Relaxed structures: In0.75Ga0.25As/In0.625Al0.375As on In0.75Al0.25As(001)

Each layer is strained to the substrate's lattice, and an alloy is one quasirandom cell.

A superlattice of the two layers (Al7As48Ga5In36), relaxed in r2SCAN:
96
Lattice="8.4584 0 0 0 8.4584 0 0 0 35.5088" pbc="T T T"
In 0.016 4.235 0.839
Ga 4.213 4.235 0.804
In 0.018 8.455 0.785
In 4.213 8.454 0.78
As 6.225 4.235 2.224
As 2.234 4.245 2.268
As 2.129 8.443 2.334
As 6.333 8.454 2.288
In 2.182 2.13 3.812
In 6.279 2.13 3.788
In 6.282 6.329 3.804
In 2.184 6.328 3.871
As 8.452 2.125 5.226
As 8.435 6.337 5.278
As 4.239 2.114 5.438
As 4.266 6.347 5.488
Ga 4.25 0.025 6.799
In 8.429 0.025 6.777
Ga 4.253 4.208 6.792
In 8.431 4.208 6.773
As 2.209 4.228 8.145
As 2.217 0.002 8.169
As 6.247 4.135 8.24
As 6.232 0.1 8.263
In 2.164 2.128 9.689
Ga 6.279 2.133 9.683
In 2.178 6.331 9.687
In 6.287 6.334 9.688
As 8.351 2.104 11.035
As 0.002 6.359 11.13
As 4.325 2.203 11.196
As 4.234 6.25 11.294
In 8.43 0.028 12.65
In 8.437 4.205 12.602
In 4.252 0.023 12.673
Ga 4.256 4.203 12.651
As 2.206 4.198 14.023
As 6.257 4.223 14.081
As 2.115 0.02 14.162
As 6.34 0.002 14.223
In 2.152 6.296 15.611
In 2.152 2.154 15.662
In 6.307 2.157 15.691
In 6.308 6.297 15.681
As 0.022 6.317 17.131
As 0.011 2.136 17.154
As 4.207 6.244 17.246
As 4.218 2.211 17.268
In 0.016 4.233 18.7
Al 4.214 4.233 18.663
In 0.017 8.451 18.651
In 4.214 8.452 18.689
As 2.236 4.231 20.121
As 6.225 4.233 20.067
As 2.105 8.455 20.23
As 6.355 8.453 20.18
In 2.157 2.149 21.718
In 6.308 2.151 21.654
In 2.157 6.307 21.722
In 6.308 6.306 21.662
As 8.433 2.226 23.173
As 8.435 6.232 23.178
As 4.262 2.113 23.292
As 4.261 6.344 23.296
Al 4.271 0 24.597
In 8.406 0 24.588
Al 4.269 4.228 24.59
Al 8.416 4.228 24.582
As 2.112 4.228 25.802
As 2.22 0 25.914
As 6.343 4.229 25.988
As 6.226 0 26.101
In 2.154 2.15 27.385
Al 6.313 2.145 27.383
In 2.154 6.308 27.385
Al 6.313 6.312 27.383
As 8.359 2.102 28.739
As 8.359 6.357 28.739
As 4.34 2.228 28.856
As 4.34 6.23 28.857
In 4.271 0.001 30.272
In 8.414 0.001 30.305
Al 4.274 4.228 30.289
In 8.419 4.229 30.256
As 2.209 4.228 31.637
As 6.252 4.227 31.737
As 2.13 0.002 31.773
As 6.324 0.002 31.875
In 2.151 2.162 33.26
In 6.313 2.162 33.34
In 2.151 6.297 33.255
In 6.313 6.296 33.331
As 0.026 2.141 34.789
As 0.024 6.32 34.778
As 4.206 2.223 34.89
As 4.208 6.236 34.879
